Relaxed crystal structures

RhTeCl (C2/m), relaxed in r2SCAN+rVV10:
{"group": "C2/m", "cell": {"a": 12.104, "b": 3.652, "c": 6.624, "beta": 101.95}, "sites": [["Rh", "4i", 0.2506, 0, 0.2552], ["Te", "4i", 0.1371, 0, 0.8816], ["Cl", "4i", 0.3665, 0, 0.617]]}

ScTeCl (C2/m), relaxed in r2SCAN+rVV10:
{"group": "C2/m", "cell": {"a": 13.891, "b": 3.934, "c": 6.715, "beta": 111.33}, "sites": [["Sc", "4i", 0.2548, 0, 0.2442], ["Te", "4i", 0.1111, 0, 0.8168], ["Cl", "4i", 0.3489, 0, 0.6588]]}

InTeCl (C2/m), relaxed in r2SCAN+rVV10:
{"group": "C2/m", "cell": {"a": 14.208, "b": 4.346, "c": 6.559, "beta": 116.79}, "sites": [["In", "4i", 0.2859, 0, 0.2501], ["Te", "4i", 0.1016, 0, 0.8223], ["Cl", "4i", 0.35, 0, 0.6672]]}

YTeCl (C2/m), relaxed in r2SCAN+rVV10:
{"group": "C2/m", "cell": {"a": 13.832, "b": 4.226, "c": 7.185, "beta": 111.31}, "sites": [["Y", "4i", 0.2541, 0, 0.2424], ["Te", "4i", 0.1066, 0, 0.818], ["Cl", "4i", 0.3494, 0, 0.6538]]}

Ga3Te4Cl (P21/m), relaxed in r2SCAN+rVV10:
{"group": "P2_1/m", "cell": {"a": 7.202, "b": 4.124, "c": 16.951, "beta": 98.32}, "sites": [["Ga", "2e", 0.8228, 0.75, 0.1339], ["Ga", "2e", 0.1885, 0.75, 0.3219], ["Ga", "2e", 0.6978, 0.25, 0.3267], ["Te", "2e", 0.1761, 0.75, 0.1732], ["Te", "2e", 0.6185, 0.25, 0.1732], ["Te", "2e", 0.0512, 0.25, 0.3979], ["Te", "2e", 0.5483, 0.75, 0.3957], ["Cl", "2e", 0.7566, 0.75, 1.0043]]}

Ga5Te6Cl3 (Pm), relaxed in r2SCAN+rVV10:
{"group": "Pm", "cell": {"a": 12.477, "b": 4.108, "c": 9.314, "beta": 104.83}, "sites": [["Ga", "1b", 0.702, 0.5, 0.159], ["Ga", "1a", 0.8055, 0, 0.8486], ["Ga", "1a", -0.0045, 0, 0.2382], ["Ga", "1b", 0.2931, 0.5, 0.3576], ["Ga", "1a", 0.4137, 0, 0.054], ["Te", "1a", 0.0116, 0, -0.0263], ["Te", "1b", 0.6759, 0.5, 0.8739], ["Te", "1b", 0.9017, 0.5, 0.3437], ["Te", "1a", 0.6037, 0, 0.2555], ["Te", "1a", 0.191, 0, 0.4429], ["Te", "1b", 0.2833, 0.5, 0.0718], ["Cl", "1a", 0.7933, 0, 0.6088], ["Cl", "1b", 0.4637, 0.5, 0.4904], ["Cl", "1a", 0.4197, 0, 0.8228]]}

In5Te6Cl3 (Pm), relaxed in r2SCAN+rVV10:
{"group": "Pm", "cell": {"a": 13.103, "b": 4.35, "c": 9.456, "beta": 104.68}, "sites": [["In", "1b", 0.702, 0.5, 0.162], ["In", "1a", 0.8059, 0, 0.8387], ["In", "1a", 0.9992, 0, 0.2376], ["In", "1b", 0.2942, 0.5, 0.3551], ["In", "1a", 0.4133, 0, 0.0425], ["Te", "1a", 0.0175, 0, 0.9592], ["Te", "1b", 0.6713, 0.5, 0.86], ["Te", "1b", 0.9059, 0.5, 0.352], ["Te", "1a", 0.6006, 0, 0.2629], ["Te", "1a", 0.1961, 0, 0.456], ["Te", "1b", 0.2761, 0.5, 0.0517], ["Cl", "1a", 0.795, 0, 0.5811], ["Cl", "1b", 0.4755, 0.5, 0.4803], ["Cl", "1a", 0.4289, 0, 0.7979]]}

Ga5Te6Cl3 (Pm), relaxed in r2SCAN+rVV10:
{"group": "Pm", "cell": {"a": 13.494, "b": 4.086, "c": 9.511, "beta": 109.78}, "sites": [["Ga", "1b", 0.284, 0.5, 0.392], ["Ga", "1a", 0.1711, 0, -0.0047], ["Ga", "1a", 0.0127, 0, 0.2523], ["Ga", "1b", 0.7957, 0.5, 0.4014], ["Ga", "1a", 0.5729, 0, 0.5249], ["Te", "1a", 0.9801, 0, 0.9748], ["Te", "1b", 0.2967, 0.5, 0.1258], ["Te", "1b", 0.1009, 0.5, 0.4321], ["Te", "1a", 0.3855, 0, 0.5598], ["Te", "1a", 0.8084, 0, 0.2327], ["Te", "1b", 0.5909, 0.5, 0.3587], ["Cl", "1a", 0.1924, 0, 0.7767], ["Cl", "1b", 0.9029, 0.5, 0.6271], ["Cl", "1a", 0.6863, 0, 0.7475]]}
